Relaxed point defects in BaSi2S5 (I-42m)

Each is one defect in a periodic cell, named by the atoms that it adds and removes. Nearby atoms may have rearranged, and its site needn't be the most stable one. Unless it was free, the lattice is the bulk crystal's, which may come from another functional.

Ag in place of one Ba atom (AgBa7S40Si16, charge +1), relaxed in r2SCAN:
64
Lattice="8.7503 -8.7503 0 -8.7503 -8.7503 0 0 0 -13.3243" pbc="T T T"
S -0.178 -6.185 -13.083
S -2.282 -9.093 -13.02
S -0.28 -15.021 -12.921
S 0.254 -2.603 -12.877
Si -1.458 -1.502 -12.223
Si -0.674 -10.17 -12.071
Si 1.333 -7.352 -12.109
S -6.439 -8.441 -11.999
Si 0.517 -16.216 -11.343
S 5.942 -11.477 -11.316
S -1.768 -11.494 -10.874
S 0.49 -8.874 -10.852
S 2.44 -6.164 -10.869
S 7.866 -8.927 -10.629
Ba 4.544 -8.62 -10.39
Ba -0.003 -4.22 -10.023
Ag -0.329 -13.239 -9.93
Ba -4.002 -9.255 -9.922
S 1.114 -15.101 -9.682
S -2.226 -14.75 -9.661
S 1.499 -11.765 -9.544
S -4.556 -5.223 -9.275
S -4.596 -12.433 -9.07
S -1.727 -7.033 -8.87
S -7.006 -10.253 -8.751
Si 2.908 -12.596 -8.242
Si -3.282 -13.838 -8.127
Si -3.021 -5.774 -7.927
S 3.959 -10.797 -7.674
Si -5.921 -11.547 -7.637
S 4.307 -6.704 -7.322
S -1.867 -4.051 -7.291
S 1.586 -4.357 -6.811
S -2.019 -12.883 -6.702
S 1.998 -13.49 -6.525
Si 5.554 -11.358 -6.324
S -4.703 -10.554 -6.164
S -3.832 -6.774 -6.163
Si 2.935 -5.776 -5.929
S 6.58 -9.715 -5.773
Si -3.393 -12.04 -5.275
Si -5.168 -5.331 -5.212
S 1.869 -7.275 -5.04
S 4.83 -12.429 -4.6
Ba -0.966 -5.884 -4.57
S 4.099 -4.819 -4.396
S -2.322 -11.056 -3.835
Ba 4.652 -8.332 -3.699
S -6.092 -6.173 -3.598
Ba 0.286 -12.82 -3.153
Ba -4.678 -8.964 -3.021
S -1.623 -15.339 -2.685
S 2.634 -10.622 -2.731
S -0.049 -8.564 -2.328
S -2.739 -6.593 -2.033
S -7.887 -8.827 -1.816
Si 1.514 -9.663 -1.322
Si -0.837 -16.426 -1.134
Si -1.323 -7.584 -0.918
S -5.329 -10.893 -0.697
S 6.392 -9.054 -0.453
Si -7.014 -9.914 -0.172
S 2.705 -8.301 -0.166
S 0.594 -11.214 -0.127

Ag in place of one Ba atom (AgBa7S40Si16, charge -1), loosely relaxed in r2SCAN:
64
Lattice="8.7503 -8.7503 0 -8.7503 -8.7503 0 0 0 -13.3243" pbc="T T T"
S -2.355 -8.283 -13.175
S -0.315 -11.243 -12.964
S 6.449 -8.902 -12.864
S 0.53 -2.296 -12.865
Si 1.392 -15.735 -12.624
Si 1.602 -7.598 -12.304
S 2.673 -14.293 -11.923
Si -1.272 -9.618 -11.843
Si -0.666 -0.925 -11.688
Ag 1.31 -12.334 -11.217
S 3.021 -6.594 -11.23
S 0.578 -16.811 -10.967
S 0.281 -8.48 -10.894
S -2.583 -10.361 -10.504
Ba -4.451 -7.873 -10.173
S -1.468 -2.028 -10.168
Ba 0.959 -4.269 -10.061
Ba 4.362 -9.299 -9.901
S -1.599 -6.116 -9.208
S 4.378 -12.976 -9.111
S 1.593 -11.053 -9.11
S -4.348 -13.036 -8.892
S -6.273 -10.277 -8.921
S 6.342 -7.184 -8.901
Si 2.772 -12.223 -7.899
Si -2.904 -5.256 -7.906
Si 5.267 -5.915 -7.759
Si -5.389 -11.626 -7.667
S 1.738 -13.837 -6.926
S 3.62 -7.019 -6.859
S -3.928 -6.913 -6.937
S 1.674 -3.954 -6.761
S 3.647 -10.787 -6.522
S -2.05 -3.877 -6.502
S -2.166 -13.766 -6.281
S -4.13 -10.785 -6.15
Si -5.518 -6.086 -5.726
Si 2.525 -5.611 -5.668
Si 5.061 -11.879 -5.31
Si -3.334 -12.464 -5.05
S 1.046 -6.601 -4.665
S -6.456 -7.541 -4.632
S -4.687 -4.729 -4.312
S 3.82 -4.846 -4.156
S 5.898 -10.634 -3.922
Ba 0.036 -14.014 -3.651
S -2.144 -11.646 -3.591
Ba -0.2 -3.824 -3.561
Ba 3.383 -8.633 -3.464
Ba -3.921 -8.968 -3.118
S 5.993 -6.941 -2.459
S -2.122 -6.181 -2.463
S 1.905 -11.579 -2.389
S -0.096 -8.907 -2.351
S -6.244 -11.145 -2.341
S -0.15 -0.35 -2.334
Si 7.309 -7.814 -1.175
Si -0.978 -7.311 -1.199
Si 0.959 -10.311 -1.101
Si -7.321 -9.904 -1.132
S -0.201 -14.919 -0.479
S -6.059 -8.337 -0.397
S 0.565 -6.17 -0.233
S 2.552 -9.17 -0.145

Ag in place of one Ba atom (AgBa7S40Si16, charge -3), loosely relaxed in r2SCAN:
64
Lattice="8.7503 -8.7503 0 -8.7503 -8.7503 0 0 0 -13.3243" pbc="T T T"
S -6.436 -8.868 -13.304
S 2.116 -11.942 -13.177
S 5.923 -8.91 -13.186
S -1.397 -11.727 -13.14
Si 0.419 -10.727 -13.105
S -3.095 -8.233 -12.913
S -0.27 -15.172 -12.825
S -0.32 -6.025 -12.666
Si 1.21 -7.422 -12.175
Si -1.48 -1.501 -12.196
Si -7.672 -7.82 -11.86
S 0.492 -9.308 -11.387
Ag 1.939 -13.301 -11.127
S -2.552 -2.843 -11.085
S 2.397 -6.566 -10.751
S -0.151 -0.534 -10.844
Ba -2.554 -10.216 -10.715
S -6.498 -6.91 -10.49
Ba 3.815 -9.514 -10.181
Ba 0.327 -4.064 -10.109
S -5.605 -10.751 -9.836
S -3.921 -13.528 -9.156
S 1.561 -11.656 -9.161
S -4.35 -4.719 -8.793
S 6.107 -7.889 -8.587
S -1.332 -6.297 -8.503
Si -4.996 -11.92 -8.265
Si 2.87 -12.396 -7.758
Si 5.337 -6.266 -7.671
Si -2.784 -5.332 -7.457
S 1.936 -3.751 -7.234
S -3.692 -10.907 -6.891
S 3.687 -10.564 -6.928
S 3.461 -6.892 -6.739
S -1.93 -3.527 -6.58
S 1.957 -13.624 -6.273
S -2.068 -14.088 -6.243
S -3.637 -6.602 -5.911
Si 2.507 -5.22 -5.771
Si 5.229 -11.186 -5.59
Si -3.086 -12.39 -5.405
Si -5.203 -5.472 -4.956
S 1.013 -5.985 -4.611
S 6.148 -9.692 -4.549
S 3.902 -4.36 -4.393
S 4.408 -12.456 -4.069
S -1.985 -11.36 -4.016
Ba 3.808 -7.757 -3.56
S -6.129 -6.585 -3.499
Ba -0.924 -3.714 -3.364
S 1.667 -10.152 -3.236
S 2.042 -2.114 -2.741
Ba -4.018 -8.842 -2.6
Ba 0.288 -13.163 -2.39
S 8.422 -8.494 -2.3
S -0.792 -8.021 -2.22
S 6.106 -6.108 -1.919
S -2.841 -5.553 -1.685
Si 0.828 -9.286 -1.57
Si 0.991 -1.098 -1.311
Si 7.199 -7.479 -0.866
S 2.312 -7.959 -0.616
Si -1.818 -6.967 -0.61
S -0.229 -2.579 -0.28
